Relaxed structures: YNi4Al

In YNi4Al, every Al atom was replaced by Si or Ga. Each began in the structure of YNi4Al, and the atoms and the lattice relaxed within its symmetry.

YNi4Al (Cmmm), relaxed in LDA (VASP):
{"group": "Cmmm", "cell": {"a": 4.892, "b": 8.253, "c": 3.93}, "sites": [["Al", "2c", 0, 0.5, 0.5], ["Ni", "4f", 0.25, 0.25, 0.5], ["Ni", "4i", 0, 0.3301, 0], ["Y", "2a", 0, 0, 0]]}

YNi4Al (Cmmm), relaxed in GAM (VASP):
{"group": "Cmmm", "cell": {"a": 5.032, "b": 8.484, "c": 4.042}, "sites": [["Al", "2c", 0, 0.5, 0.5], ["Ni", "4f", 0.25, 0.25, 0.5], ["Ni", "4i", 0, 0.3336, 0], ["Y", "2a", 0, 0, 0]]}

YNi4Al (Cmmm), relaxed in HSE06 (our DFT code):
{"group": "Cmmm", "cell": {"a": 5.021, "b": 8.27, "c": 4.002}, "sites": [["Al", "2c", 0, 0.5, 0.5], ["Ni", "4f", 0.25, 0.25, 0.5], ["Ni", "4i", 0, 0.3351, 0], ["Y", "2a", 0, 0, 0]]}

YNi4Si (Cmmm), relaxed in LDA (VASP):
{"group": "Cmmm", "cell": {"a": 4.949, "b": 8.0, "c": 3.871}, "sites": [["Ni", "4f", 0.25, 0.25, 0.5], ["Ni", "4i", 0, 0.3403, 0], ["Si", "2c", 0, 0.5, 0.5], ["Y", "2a", 0, 0, 0]]}

YNi4Si (Cmmm), relaxed in GAM (VASP):
{"group": "Cmmm", "cell": {"a": 5.042, "b": 8.139, "c": 3.96}, "sites": [["Ni", "4f", 0.25, 0.25, 0.5], ["Ni", "4i", 0, 0.3438, 0], ["Si", "2c", 0, 0.5, 0.5], ["Y", "2a", 0, 0, 0]]}

YNi4Si (Cmmm), relaxed in r2SCAN+rVV10 (our DFT code):
{"group": "Cmmm", "cell": {"a": 5.008, "b": 8.096, "c": 3.901}, "sites": [["Ni", "4f", 0.25, 0.25, 0.5], ["Ni", "4i", 0, 0.3413, 0], ["Si", "2c", 0, 0.5, 0.5], ["Y", "2a", 0, 0, 0]]}

YNi4Si (Cmmm), relaxed in HSE06 (our DFT code):
{"group": "Cmmm", "cell": {"a": 5.057, "b": 8.066, "c": 3.92}, "sites": [["Ni", "4f", 0.25, 0.25, 0.5], ["Ni", "4i", 0, 0.3439, 0], ["Si", "2c", 0, 0.5, 0.5], ["Y", "2a", 0, 0, 0]]}

YNi4Ga (Cmmm), relaxed in PBEsol (our DFT code):
{"group": "Cmmm", "cell": {"a": 4.923, "b": 8.357, "c": 3.961}, "sites": [["Ga", "2c", 0, 0.5, 0.5], ["Ni", "4f", 0.25, 0.25, 0.5], ["Ni", "4i", 0, 0.3301, 0], ["Y", "2a", 0, 0, 0]]}

YNi4Ga (Cmmm), relaxed in LDA (VASP):
{"group": "Cmmm", "cell": {"a": 4.876, "b": 8.25, "c": 3.922}, "sites": [["Ga", "2c", 0, 0.5, 0.5], ["Ni", "4f", 0.25, 0.25, 0.5], ["Ni", "4i", 0, 0.3303, 0], ["Y", "2a", 0, 0, 0]]}

YNi4Ga (Cmmm), relaxed in GAM (VASP):
{"group": "Cmmm", "cell": {"a": 5.021, "b": 8.518, "c": 4.063}, "sites": [["Ga", "2c", 0, 0.5, 0.5], ["Ni", "4f", 0.25, 0.25, 0.5], ["Ni", "4i", 0, 0.3329, 0], ["Y", "2a", 0, 0, 0]]}

YNi4Ga (Cmmm), relaxed in r2SCAN+rVV10 (our DFT code):
{"group": "Cmmm", "cell": {"a": 4.932, "b": 8.371, "c": 3.962}, "sites": [["Ga", "2c", 0, 0.5, 0.5], ["Ni", "4f", 0.25, 0.25, 0.5], ["Ni", "4i", 0, 0.3303, 0], ["Y", "2a", 0, 0, 0]]}

YNi4Ga (Cmmm), relaxed in HSE06 (our DFT code):
{"group": "Cmmm", "cell": {"a": 5.0, "b": 8.3, "c": 4.006}, "sites": [["Ga", "2c", 0, 0.5, 0.5], ["Ni", "4f", 0.25, 0.25, 0.5], ["Ni", "4i", 0, 0.3337, 0], ["Y", "2a", 0, 0, 0]]}

YNi4Si (Cmmm), held on the lattice of YNi4Al, relaxed in r2SCAN (our DFT code):
{"group": "Cmmm", "cell": {"a": 4.975, "b": 8.38, "c": 3.978}, "sites": [["Ni", "4f", 0.25, 0.25, 0.5], ["Ni", "4i", 0, 0.3427, 0], ["Si", "2c", 0, 0.5, 0.5], ["Y", "2a", 0, 0, 0]]}

YNi4Si (Cmmm), held on the lattice of YNi4Al, relaxed in PBEsol (our DFT code):
{"group": "Cmmm", "cell": {"a": 4.939, "b": 8.348, "c": 3.967}, "sites": [["Ni", "4f", 0.25, 0.25, 0.5], ["Ni", "4i", 0, 0.3418, 0], ["Si", "2c", 0, 0.5, 0.5], ["Y", "2a", 0, 0, 0]]}

YNi4Si (Cmmm), held on the lattice of YNi4Al, relaxed in LDA (VASP):
{"group": "Cmmm", "cell": {"a": 4.892, "b": 8.252, "c": 3.929}, "sites": [["Ni", "4f", 0.25, 0.25, 0.5], ["Ni", "4i", 0, 0.3411, 0], ["Si", "2c", 0, 0.5, 0.5], ["Y", "2a", 0, 0, 0]]}

YNi4Si (Cmmm), held on the lattice of YNi4Al, relaxed in GAM (VASP):
{"group": "Cmmm", "cell": {"a": 5.032, "b": 8.484, "c": 4.042}, "sites": [["Ni", "4f", 0.25, 0.25, 0.5], ["Ni", "4i", 0, 0.3458, 0], ["Si", "2c", 0, 0.5, 0.5], ["Y", "2a", 0, 0, 0]]}

YNi4Si (Cmmm), held on the lattice of YNi4Al, relaxed in r2SCAN+rVV10 (our DFT code):
{"group": "Cmmm", "cell": {"a": 4.955, "b": 8.358, "c": 3.968}, "sites": [["Ni", "4f", 0.25, 0.25, 0.5], ["Ni", "4i", 0, 0.3421, 0], ["Si", "2c", 0, 0.5, 0.5], ["Y", "2a", 0, 0, 0]]}

YNi4Si (Cmmm), held on the lattice of YNi4Al, relaxed in HSE06 (our DFT code):
{"group": "Cmmm", "cell": {"a": 5.02, "b": 8.271, "c": 4.002}, "sites": [["Ni", "4f", 0.25, 0.25, 0.5], ["Ni", "4i", 0, 0.3453, 0], ["Si", "2c", 0, 0.5, 0.5], ["Y", "2a", 0, 0, 0]]}
